Relaxed structures from a DFT study of CH3CO adsorbed on Ir(211)

They can include metastable forms and reference structures, such as a clean host or a free molecule. Learned potentials proposed many of the starting structures, and made any amorphous part.

A slab (C2H3Ir72O), relaxed in rev-vdW-DF2 with the first 36 atoms held:
78
Lattice="10.5678 0 0 -2.1136 10.3543 0 0 0 25" pbc="T T F"
Ir 9.511 0.863 6
Ir 7.397 2.589 6
Ir 5.284 4.314 6
Ir 3.17 6.04 6
Ir 1.057 7.766 6
Ir -1.057 9.492 6
Ir 3.523 0 6.788
Ir 1.409 1.726 6.788
Ir -0.705 3.451 6.788
Ir 7.75 5.177 6.788
Ir 5.636 6.903 6.788
Ir 3.523 8.629 6.788
Ir 5.988 0.863 7.575
Ir 3.875 2.589 7.575
Ir 1.761 4.314 7.575
Ir -0.352 6.04 7.575
Ir 8.102 7.766 7.575
Ir 5.988 9.492 7.575
Ir 0 0 8.363
Ir 8.454 1.726 8.363
Ir 6.341 3.451 8.363
Ir 4.227 5.177 8.363
Ir 2.114 6.903 8.363
Ir 0 8.629 8.363
Ir 2.466 0.863 9.151
Ir 0.352 2.589 9.151
Ir 8.806 4.314 9.151
Ir 6.693 6.04 9.151
Ir 4.579 7.766 9.151
Ir 2.466 9.492 9.151
Ir 7.045 0 9.938
Ir 4.932 1.726 9.938
Ir 2.818 3.451 9.938
Ir 0.705 5.177 9.938
Ir -1.409 6.903 9.938
Ir 7.045 8.629 9.938
Ir 9.494 0.845 10.719
Ir 7.386 2.571 10.723
Ir 5.27 4.297 10.721
Ir 3.149 6.021 10.718
Ir 1.042 7.744 10.718
Ir -1.07 9.474 10.72
Ir 1.389 1.7 11.459
Ir 9.848 3.429 11.455
Ir 7.731 5.154 11.454
Ir 5.612 6.877 11.459
Ir 3.501 8.608 11.458
Ir 1.392 10.331 11.459
Ir 5.991 0.874 12.253
Ir 3.881 2.596 12.258
Ir 1.788 4.306 12.294
Ir -0.341 6.042 12.258
Ir 8.108 7.774 12.254
Ir 5.987 9.504 12.259
Ir 10.562 0.001 13.146
Ir 6.335 3.446 13.146
Ir 4.229 5.179 13.133
Ir 2.116 6.904 13.146
Ir 0.001 8.631 13.148
Ir 8.461 1.73 13.155
Ir 2.442 0.836 13.776
Ir 0.34 2.579 13.775
Ir 8.783 4.304 13.775
Ir 6.688 6.032 13.777
Ir 4.569 7.755 13.78
Ir 2.457 9.466 13.778
Ir 0.621 5.117 14.503
Ir 9.101 6.831 14.503
Ir 6.982 8.557 14.499
Ir 4.875 10.283 14.499
Ir 4.868 1.666 14.564
Ir 2.754 3.407 14.55
C 4.514 2.378 16.36
O 3.518 3.171 16.489
H 6.322 2.646 17.437
C 5.359 2.127 17.572
H 5.58 1.055 17.667
H 4.862 2.505 18.477

A slab (C2H3Ir72O), relaxed in rev-vdW-DF2 with the first 36 atoms held:
78
Lattice="10.5678 0 0 -2.1136 10.3543 0 0 0 25" pbc="T T F"
Ir 9.511 0.863 6
Ir 7.397 2.589 6
Ir 5.284 4.314 6
Ir 3.17 6.04 6
Ir 1.057 7.766 6
Ir -1.057 9.492 6
Ir 3.523 0 6.788
Ir 1.409 1.726 6.788
Ir -0.705 3.451 6.788
Ir 7.75 5.177 6.788
Ir 5.636 6.903 6.788
Ir 3.523 8.629 6.788
Ir 5.988 0.863 7.575
Ir 3.875 2.589 7.575
Ir 1.761 4.314 7.575
Ir -0.352 6.04 7.575
Ir 8.102 7.766 7.575
Ir 5.988 9.492 7.575
Ir 0 0 8.363
Ir 8.454 1.726 8.363
Ir 6.341 3.451 8.363
Ir 4.227 5.177 8.363
Ir 2.114 6.903 8.363
Ir 0 8.629 8.363
Ir 2.466 0.863 9.151
Ir 0.352 2.589 9.151
Ir 8.806 4.314 9.151
Ir 6.693 6.04 9.151
Ir 4.579 7.766 9.151
Ir 2.466 9.492 9.151
Ir 7.045 0 9.938
Ir 4.932 1.726 9.938
Ir 2.818 3.451 9.938
Ir 0.705 5.177 9.938
Ir -1.409 6.903 9.938
Ir 7.045 8.629 9.938
Ir 9.5 0.846 10.722
Ir 7.384 2.573 10.715
Ir 5.274 4.298 10.72
Ir 3.153 6.023 10.722
Ir 1.041 7.748 10.723
Ir -1.066 9.478 10.723
Ir 9.849 3.429 11.45
Ir 1.402 1.693 11.475
Ir 7.728 5.154 11.451
Ir 5.613 6.872 11.457
Ir 3.5 8.604 11.452
Ir 1.383 10.334 11.47
Ir 5.983 0.869 12.245
Ir 3.875 2.592 12.254
Ir 1.783 4.304 12.278
Ir -0.346 6.045 12.254
Ir 8.105 7.773 12.255
Ir 5.998 9.492 12.252
Ir 8.451 1.727 13.144
Ir -0.003 8.63 13.141
Ir 8.444 10.349 13.132
Ir 6.332 3.456 13.155
Ir 4.214 5.162 13.154
Ir 2.115 6.899 13.153
Ir 0.309 2.597 13.759
Ir 8.784 4.299 13.772
Ir 6.678 6.021 13.775
Ir 4.565 7.754 13.776
Ir 2.463 9.461 13.771
Ir 2.447 0.842 13.938
Ir 4.968 1.643 14.488
Ir 2.755 3.409 14.549
Ir 0.619 5.133 14.501
Ir 9.094 6.825 14.5
Ir 6.98 8.543 14.502
Ir 4.886 10.276 14.495
C 2.286 1.083 15.902
O 2.436 2.273 16.33
H 0.565 9.515 16.738
H -1.139 9.965 16.666
C 1.983 0 16.884
H 2.031 0.378 17.915
